Relaxed structures from a DFT study of interstitial H in amorphous In-Ga-Zn oxide (In:Ga:Zn = 5:1:6)

They can include metastable forms and reference structures, such as a clean host or a free molecule. Learned potentials proposed many of the starting structures, and made any amorphous part.

A periodic cell (Ga6HIn30O90Zn36, charge -1), relaxed in r2SCAN:
163
Lattice="12.7285 0 0 0 12.7285 0 0 0 12.7285" pbc="T T T"
O 8.249 2.964 0.046
Ga 12.672 7.361 0.106
O 5.274 7.111 0.243
In 4.813 4.967 0.316
O 8.421 5.876 0.375
In 6.995 10.414 0.433
O 11.709 2.386 0.473
Zn 11.218 4.319 0.488
O 12.707 5.453 0.52
Zn 3.966 1.181 0.915
O 2.745 5.611 1.05
Zn 9.338 7.435 0.959
O 3.349 8.931 1.129
O 12.099 10.233 1.22
O 2.081 1.173 1.309
O 8.971 10.52 1.307
O 9.709 0.853 1.533
In 10.71 11.727 1.528
Zn 1.22 12.035 1.51
O 5.745 1.361 1.726
In 8.234 4.312 1.81
Zn 5.152 8.35 1.768
O 0.525 7.719 1.914
In 7.711 0.636 2.08
O 6.023 4.557 2.059
O 10.268 4.06 2.173
In 1.034 5.591 2.317
O 6.271 9.813 2.266
O 12.355 0.203 2.385
Zn 1.875 9.02 2.384
In 11.252 2.109 2.569
O 10.027 7.985 2.676
Zn 11.821 8.93 2.757
O 0.288 3.38 2.965
Zn 8.87 9.628 3.015
O 1.522 10.855 3.044
O 7.833 2.611 3.07
In 1.826 2.01 3.246
O 5.136 7.178 3.33
In 5.679 2.762 3.385
Ga 6.254 5.771 3.489
O 8.084 5.773 3.475
O 3.604 2.986 3.587
O 12.112 6.139 3.732
O 10.551 10.888 3.658
O 7.781 12.142 3.678
O 4.553 12.038 3.892
In 10.058 6.269 4.062
Zn 12.699 11.951 4.054
O 1.883 5.641 4.213
In 6.308 10.735 4.229
O 2.392 8.509 4.293
O 10.442 1.426 4.444
Zn 9.156 2.938 4.493
In 3.026 10.823 4.48
Zn 9.481 12.468 4.498
O 1.555 0.451 4.597
Ga 4.071 7.824 4.68
O 5.505 4.633 4.775
Zn 0.76 7.289 4.796
O 12.415 8.978 4.844
O 8.086 9.512 4.769
In 12.616 4.417 4.886
O 6.004 1.688 5.127
O 10.546 4.332 5.125
In 3.272 4.442 5.096
O 4.749 9.488 5.082
Zn 4.791 0.305 5.531
O 1.428 3.115 5.533
In 10.501 9.88 5.568
O 9.992 7.636 5.77
O 12.209 11.568 5.898
O 4.056 6.594 6.04
O 8.251 3.44 6.128
Ga 1.607 1.373 6.188
Zn 8.101 8.232 6.207
O 5.963 11.561 6.316
O 0.207 6.005 6.423
O 9.534 11.717 6.362
Ga 6.992 2.217 6.54
In 0.692 10.008 6.541
O 2.632 10.992 6.575
O 3.401 1.082 6.768
In 5.761 5.244 6.766
Zn 10.032 3.654 6.929
O 7.385 6.617 7.047
Zn 4.754 10.222 7.031
In 11.178 0.262 7.158
O 3.257 4.306 7.215
In 11.38 7.116 7.293
Zn 3.066 7.596 7.431
O 0.412 1.083 7.531
O 11.39 9.297 7.514
In 7.71 11.528 7.483
O 5.87 3.264 7.562
Zn 1.422 5.026 7.588
O 7.587 0.881 7.664
O 1.409 8.558 7.717
O 7.724 9.437 7.744
Zn 4.04 2.566 7.802
O 10.36 2.035 7.94
O 10.305 5.311 7.973
O 4.565 8.642 8.054
Zn 3.14 12.255 8.085
Zn 8.411 5.652 8.447
Zn 6.236 7.683 8.356
O 0.398 3.892 8.818
O 5.614 5.783 8.783
O 2.221 6.407 8.783
O 11.026 11.884 8.943
O 4.562 11.305 9.043
In 8.627 1.802 9.191
Ga 11.217 10.087 9.203
In 0.857 1.985 9.433
O 8.145 3.839 9.366
In 3.747 5.232 9.412
O 11.859 7.012 9.41
O 2.546 0.747 9.462
O 4.207 3.212 9.624
In 11.574 4.913 9.628
Zn 6.163 3.669 9.652
Zn 7.93 9.535 9.723
In 1.174 8.075 9.781
O 7.608 11.524 9.841
Zn 4.629 9.447 9.921
O 8.621 6.502 10.24
O 6.371 8.45 10.151
O 9.816 9.343 10.172
O 12.725 9.814 10.24
O 6.61 1.57 10.378
Zn 10.273 7.46 10.549
In 5.659 12.303 10.541
Zn 11.341 12.671 10.673
O 9.696 1.125 10.82
O 3.021 8.875 10.871
O 0.29 0.726 11.042
Zn 3.491 2.322 11.131
Zn 2.196 12.555 11.101
O 10.62 4.344 11.323
In 8.539 4.601 11.344
Zn 8.707 12.215 11.342
O 1.664 3.061 11.392
O 6.398 4.859 11.44
O 3.556 5.533 11.395
O 1.137 6.768 11.458
In 6.921 7.057 11.626
O 4.074 0.476 11.763
O 5.316 10.587 11.858
O 10.466 11.521 12.011
Zn 1.683 4.886 12.054
Zn 0.186 10.171 12.16
Zn 9.902 9.645 12.271
In 6.417 1.995 12.402
In 3.103 7.365 12.387
O 10.897 7.805 12.408
Zn 3.472 10.281 12.405
O 8.073 8.646 12.491
H 0.903 8.747 12.519
O 1.816 11.326 12.495
Zn 0.72 1.893 12.645
Zn 9.937 1.896 12.557
O 4.55 2.931 12.704
O 7.306 12.588 12.717

A periodic cell (Ga6HIn30O90Zn36, charge -1), relaxed in HSE06:
163
Lattice="12.7285 0 0 0 12.7285 0 0 0 12.7285" pbc="T T T"
O 8.236 2.968 0.038
O 7.31 12.589 0.029
Ga 12.671 7.359 0.108
O 5.273 7.101 0.233
In 4.833 4.965 0.297
O 8.441 5.862 0.384
In 6.992 10.424 0.444
O 11.708 2.376 0.472
Zn 11.225 4.309 0.486
O 12.703 5.461 0.542
Zn 3.983 1.157 0.88
O 2.741 5.605 1.045
Zn 9.339 7.438 0.957
O 3.341 8.911 1.119
O 12.154 10.286 1.232
O 2.087 1.143 1.276
O 8.974 10.494 1.311
O 9.7 0.833 1.534
In 10.694 11.711 1.526
Zn 1.176 11.981 1.501
O 5.736 1.367 1.74
In 8.235 4.304 1.806
Zn 5.15 8.34 1.76
O 0.514 7.738 1.92
In 7.706 0.653 2.1
O 6.018 4.559 2.061
O 10.258 4.005 2.16
O 6.217 9.848 2.244
In 1.036 5.628 2.314
O 12.338 0.189 2.382
Zn 1.872 9.042 2.376
In 11.26 2.086 2.561
O 10.029 7.977 2.681
Zn 11.807 8.952 2.753
O 0.297 3.362 3.014
Zn 8.876 9.619 3.038
O 7.809 2.619 3.06
O 1.548 10.886 3.089
In 1.848 2.011 3.151
O 5.176 7.184 3.332
In 5.662 2.774 3.388
Ga 6.272 5.763 3.491
O 8.101 5.76 3.469
O 3.578 2.987 3.633
O 12.102 6.143 3.721
O 10.532 10.835 3.666
O 7.778 12.147 3.677
O 4.536 12.016 3.91
In 10.054 6.291 4.078
Zn 0.024 12.015 4.085
O 1.887 5.662 4.188
In 6.304 10.739 4.219
O 2.433 8.517 4.266
O 10.429 1.421 4.408
Zn 9.168 2.947 4.461
In 3.067 10.744 4.487
Zn 9.489 12.45 4.497
O 1.454 0.636 4.61
Ga 4.103 7.823 4.668
O 8.018 9.488 4.747
O 5.501 4.649 4.776
Zn 0.762 7.292 4.799
In 12.593 4.444 4.873
O 12.449 8.984 4.87
O 5.975 1.71 5.132
O 10.541 4.357 5.122
In 3.268 4.483 5.086
O 4.777 9.476 5.1
Zn 4.772 0.312 5.526
In 10.55 9.884 5.586
O 1.374 3.31 5.785
O 9.989 7.658 5.778
O 12.217 11.563 5.907
O 4.046 6.61 6.024
O 8.277 3.398 6.106
Ga 1.58 1.499 6.211
Zn 8.081 8.238 6.212
O 5.965 11.574 6.314
O 0.204 6.036 6.416
O 9.551 11.701 6.364
Ga 7.004 2.208 6.528
O 2.618 11.007 6.543
In 0.707 10.011 6.556
O 3.372 1.121 6.76
In 5.704 5.236 6.783
Zn 10.033 3.631 6.921
Zn 4.785 10.221 7.048
O 7.355 6.604 7.06
In 11.19 0.242 7.185
O 3.382 4.342 7.185
In 11.376 7.103 7.291
Zn 3.062 7.586 7.438
O 0.401 1.095 7.54
Zn 1.422 4.917 7.514
O 11.409 9.278 7.52
In 7.715 11.536 7.457
O 5.924 3.267 7.573
O 7.593 0.874 7.661
O 7.725 9.464 7.73
Zn 4.093 2.58 7.784
O 1.448 8.607 7.76
O 10.343 2.003 7.937
O 10.308 5.296 7.968
O 4.569 8.632 8.052
Zn 3.121 12.274 8.059
Zn 8.414 5.641 8.448
Zn 6.219 7.651 8.375
O 2.184 6.36 8.736
O 5.581 5.767 8.8
O 0.407 3.877 8.851
O 11.065 11.855 8.948
O 4.542 11.307 9.031
In 8.611 1.802 9.191
Ga 11.228 10.059 9.209
In 0.851 1.969 9.44
O 8.152 3.83 9.391
In 3.708 5.23 9.412
O 11.845 6.993 9.401
O 2.53 0.745 9.456
O 4.213 3.227 9.612
In 11.577 4.905 9.613
Zn 6.162 3.731 9.652
Zn 7.922 9.545 9.7
In 1.171 8.038 9.775
O 7.599 11.524 9.842
Zn 4.623 9.437 9.91
O 6.376 8.444 10.149
O 8.62 6.497 10.244
O 9.81 9.333 10.16
O 12.719 9.762 10.252
O 6.612 1.532 10.393
In 5.65 12.292 10.515
Zn 10.274 7.455 10.554
Zn 11.318 12.662 10.678
O 9.683 1.129 10.817
O 3.03 8.839 10.87
O 0.278 0.717 11.031
Zn 3.509 2.33 11.117
Zn 2.2 12.553 11.097
O 10.626 4.374 11.314
Zn 8.681 12.233 11.345
O 1.676 3.051 11.401
In 8.548 4.609 11.352
O 6.414 4.892 11.444
O 3.557 5.526 11.394
O 1.132 6.756 11.459
In 6.922 7.065 11.622
O 4.079 0.477 11.737
O 5.328 10.601 11.852
O 10.441 11.517 12.017
Zn 1.692 4.876 12.071
Zn 9.871 9.645 12.247
Zn 0.214 10.149 12.154
In 6.429 1.971 12.401
In 3.103 7.348 12.385
O 10.903 7.823 12.414
Zn 3.485 10.254 12.397
O 8.055 8.646 12.5
H 0.94 8.724 12.535
O 1.834 11.312 12.484
Zn 0.708 1.88 12.621
Zn 9.921 1.887 12.57
O 4.584 2.931 12.689

A periodic cell (Ga6HIn30O90Zn36, charge -1), relaxed in r2SCAN:
163
Lattice="12.7285 0 0 0 12.7285 0 0 0 12.7285" pbc="T T T"
O 4.513 2.991 0.004
O 8.145 2.991 0.043
Ga 12.442 7.221 0.097
O 5.264 7.209 0.183
Zn 11.304 4.329 0.327
O 8.286 5.904 0.342
O 11.758 2.399 0.425
In 4.866 5.03 0.374
In 7.034 10.468 0.445
Zn 3.96 1.209 0.971
Zn 9.209 7.454 0.972
O 12.189 10.157 1.11
O 3.367 9.061 1.206
O 2.082 1.056 1.336
O 9.014 10.507 1.309
O 9.738 0.867 1.405
In 10.748 11.697 1.423
Zn 1.197 11.904 1.463
O 3.231 6.021 1.582
O 5.773 1.375 1.735
In 8.269 4.338 1.803
O 0.437 7.59 1.788
Zn 5.191 8.392 1.776
O 10.335 4.14 1.995
In 7.776 0.688 2.058
O 6.051 4.577 2.102
In 1.016 5.346 2.186
O 12.345 0.129 2.322
O 6.331 9.82 2.269
H 3.679 6.384 2.367
Zn 1.829 8.917 2.415
In 11.2 2.081 2.495
O 10.008 7.962 2.661
Zn 11.807 8.881 2.71
Zn 8.865 9.626 3.013
O 1.484 10.771 3.042
O 7.901 2.642 3.079
O 0.189 3.184 3.06
In 1.804 1.915 3.265
O 5.135 7.184 3.342
In 5.719 2.763 3.392
O 3.623 2.878 3.531
O 8.107 5.775 3.49
Ga 6.276 5.773 3.558
O 10.616 10.854 3.621
O 7.807 12.124 3.611
O 12.12 6.05 3.681
O 4.616 12.188 3.87
Zn 12.597 11.837 3.991
O 1.816 5.434 4.13
In 10.09 6.253 4.071
O 2.292 8.295 4.228
In 6.299 10.77 4.201
O 10.423 1.387 4.384
In 2.977 11.129 4.423
Zn 9.492 12.424 4.461
O 1.622 0.299 4.599
Zn 9.172 2.9 4.579
Zn 0.741 7.156 4.738
Ga 4.018 7.881 4.668
O 5.476 4.63 4.803
O 12.384 8.903 4.785
O 8.084 9.493 4.761
In 12.649 4.339 4.894
O 4.595 9.608 4.924
In 3.243 4.321 5.036
O 6.105 1.721 5.136
O 10.571 4.312 5.142
O 1.456 2.959 5.476
Zn 4.88 0.367 5.57
In 10.511 9.826 5.561
O 10.005 7.576 5.805
O 12.237 11.502 5.878
O 4.036 6.665 6.025
Ga 1.639 1.262 6.192
O 8.324 3.448 6.226
Zn 8.114 8.182 6.192
O 5.976 11.549 6.284
O 9.548 11.695 6.32
O 0.254 5.945 6.441
In 0.742 9.906 6.439
Ga 7.003 2.287 6.594
O 2.638 11.013 6.557
O 3.442 1.089 6.787
In 5.556 5.294 6.833
Zn 4.647 10.259 6.906
Zn 10.139 3.701 6.984
O 7.333 6.574 7.042
In 11.212 0.215 7.122
O 3.24 4.358 7.127
In 11.422 7.044 7.342
O 0.45 1.01 7.546
Zn 3.131 7.533 7.52
O 11.447 9.245 7.485
In 7.722 11.546 7.459
O 5.794 3.286 7.568
O 7.585 0.908 7.688
Zn 1.471 5.065 7.722
O 1.464 8.508 7.689
O 7.779 9.444 7.697
Zn 3.923 2.654 7.828
O 10.439 2.013 7.893
O 4.596 8.713 7.967
O 10.357 5.3 8.119
Zn 3.143 12.277 8.102
Zn 6.271 7.76 8.289
Zn 8.41 5.608 8.4
O 5.442 5.968 8.792
O 0.386 3.913 8.902
O 10.953 11.862 8.897
O 2.266 6.415 8.99
O 4.569 11.352 9.037
In 8.731 1.847 9.137
Ga 11.247 10.079 9.145
O 8.032 3.827 9.338
In 0.835 1.976 9.448
O 2.58 0.788 9.482
O 11.936 7.051 9.472
Zn 6.102 3.468 9.595
O 4.112 3.32 9.664
Zn 7.98 9.583 9.67
In 3.827 5.366 9.836
In 1.225 8.183 9.766
Zn 4.695 9.499 9.832
O 7.612 11.549 9.803
In 11.644 4.952 9.907
O 6.419 8.522 10.083
O 9.85 9.327 10.116
O 8.59 6.485 10.22
O 0.055 9.936 10.162
O 6.545 1.591 10.386
Zn 10.243 7.449 10.487
In 5.672 12.32 10.525
Zn 11.329 12.611 10.634
O 9.693 1.098 10.776
O 3.182 8.869 10.818
O 0.285 0.63 11.014
Zn 3.496 2.272 11.136
Zn 2.196 12.519 11.076
O 10.375 3.999 11.258
In 8.378 4.607 11.319
Zn 8.689 12.241 11.321
O 1.656 2.908 11.405
O 6.194 4.984 11.357
In 6.899 7.143 11.566
O 4.1 0.477 11.808
O 3.129 5.549 11.764
O 1.046 8.054 11.909
O 5.389 10.623 11.854
O 12.468 5.517 11.998
O 10.426 11.495 11.971
Zn 0.311 10.012 12.092
Zn 9.875 9.639 12.214
In 6.355 1.963 12.424
Zn 9.947 2.047 12.426
Zn 1.492 4.564 12.357
O 10.751 7.808 12.402
Zn 3.584 10.344 12.4
O 1.861 11.239 12.446
In 3.089 7.533 12.492
O 8.048 8.692 12.474
Zn 0.723 1.724 12.669
O 7.318 12.61 12.713

A periodic cell (Ga6HIn30O90Zn36, charge -1), relaxed in HSE06:
163
Lattice="12.7285 0 0 0 12.7285 0 0 0 12.7285" pbc="T T T"
O 8.134 2.998 0.037
O 7.319 12.613 0.008
Ga 12.452 7.202 0.089
O 5.281 7.206 0.171
Zn 11.307 4.304 0.317
O 8.294 5.897 0.346
O 11.741 2.372 0.419
In 4.891 5.034 0.359
In 7.037 10.478 0.451
Zn 3.953 1.222 0.962
Zn 9.213 7.453 0.97
O 12.16 10.152 1.104
O 3.358 9.038 1.185
O 9.007 10.497 1.335
O 9.718 0.852 1.406
O 2.072 1.064 1.353
In 10.726 11.688 1.414
Zn 1.196 11.908 1.475
O 3.27 6.014 1.571
O 5.772 1.385 1.74
In 8.272 4.334 1.801
O 0.428 7.596 1.78
Zn 5.185 8.388 1.767
O 10.322 4.097 1.977
In 7.768 0.691 2.08
O 6.057 4.582 2.099
In 1.026 5.357 2.174
O 6.246 9.879 2.23
O 12.314 0.092 2.316
H 3.725 6.38 2.344
Zn 1.844 8.907 2.418
In 11.189 2.057 2.482
O 9.999 7.95 2.673
Zn 11.791 8.86 2.683
O 7.883 2.648 3.071
O 0.164 3.142 3.075
Zn 8.883 9.626 3.054
O 1.497 10.768 3.052
In 1.802 1.93 3.268
O 5.156 7.191 3.341
In 5.715 2.774 3.387
O 3.622 2.873 3.542
O 8.118 5.76 3.496
Ga 6.286 5.773 3.552
O 7.79 12.132 3.624
O 12.106 6.057 3.681
O 10.6 10.816 3.665
O 4.612 12.2 3.879
Zn 12.602 11.821 3.993
O 1.799 5.402 4.119
In 10.087 6.267 4.09
O 2.302 8.238 4.197
In 6.274 10.766 4.179
O 10.392 1.378 4.349
In 2.975 11.162 4.42
Zn 9.482 12.404 4.478
O 1.61 0.318 4.593
Zn 9.171 2.904 4.566
Zn 0.74 7.146 4.737
Ga 4.027 7.883 4.657
O 7.956 9.455 4.715
O 5.465 4.65 4.798
O 12.429 8.912 4.821
In 12.643 4.34 4.864
O 4.557 9.624 4.906
In 3.236 4.317 5.024
O 6.093 1.76 5.144
O 10.579 4.322 5.138
O 1.443 2.97 5.479
Zn 4.9 0.378 5.572
In 10.588 9.834 5.599
O 10.01 7.612 5.808
O 12.255 11.489 5.898
O 4.054 6.692 6.029
Ga 1.636 1.276 6.188
O 8.344 3.433 6.227
Zn 8.102 8.211 6.186
O 5.974 11.553 6.284
O 9.562 11.674 6.339
O 0.238 5.948 6.441
In 0.775 9.901 6.457
O 2.634 11.029 6.539
Ga 7.006 2.302 6.597
O 3.436 1.102 6.783
In 5.551 5.314 6.823
Zn 4.636 10.262 6.882
Zn 10.156 3.696 6.973
In 11.234 0.189 7.148
O 3.232 4.367 7.099
O 7.332 6.579 7.052
In 11.414 7.033 7.344
In 7.713 11.556 7.449
O 0.455 1.018 7.545
Zn 3.162 7.536 7.544
O 11.475 9.225 7.508
O 5.806 3.314 7.564
O 7.59 0.919 7.69
Zn 1.457 5.059 7.719
O 1.511 8.544 7.724
O 7.79 9.469 7.693
Zn 3.934 2.68 7.806
O 10.448 1.99 7.869
O 4.616 8.736 7.969
O 10.358 5.296 8.115
Zn 3.151 12.301 8.104
Zn 6.272 7.762 8.298
Zn 8.41 5.599 8.408
O 5.403 5.986 8.771
O 0.378 3.901 8.915
O 10.996 11.842 8.91
O 2.262 6.407 8.989
In 8.759 1.857 9.111
O 4.552 11.369 9.058
Ga 11.263 10.06 9.164
O 8.036 3.808 9.349
O 2.57 0.802 9.486
In 0.84 1.973 9.452
O 11.928 7.033 9.466
Zn 6.103 3.446 9.599
O 4.111 3.333 9.651
Zn 7.981 9.601 9.66
In 3.821 5.365 9.827
In 1.232 8.172 9.772
Zn 4.702 9.506 9.831
O 7.597 11.56 9.797
In 11.645 4.948 9.907
O 6.433 8.52 10.089
O 9.852 9.324 10.117
O 8.593 6.477 10.229
O 0.057 9.903 10.184
O 6.508 1.579 10.414
Zn 10.244 7.45 10.496
In 5.656 12.323 10.532
Zn 11.318 12.61 10.651
O 9.681 1.106 10.761
O 3.192 8.858 10.822
O 0.28 0.64 11.006
Zn 3.507 2.284 11.128
Zn 2.192 12.532 11.089
O 10.37 4.01 11.243
In 8.379 4.609 11.322
Zn 8.664 12.262 11.313
O 1.664 2.908 11.412
O 6.212 5.001 11.351
In 6.914 7.151 11.568
O 4.078 0.48 11.814
O 3.153 5.552 11.752
O 1.062 8.026 11.906
O 5.399 10.641 11.855
O 12.462 5.508 11.988
O 10.393 11.5 11.975
Zn 0.345 9.988 12.113
Zn 9.876 9.635 12.216
In 6.361 1.955 12.441
Zn 9.922 2.037 12.432
Zn 1.506 4.574 12.358
O 10.762 7.804 12.409
Zn 3.592 10.334 12.403
In 3.109 7.52 12.479
O 8.047 8.7 12.483
O 1.866 11.239 12.458
Zn 0.718 1.737 12.665
O 4.537 2.999 12.725
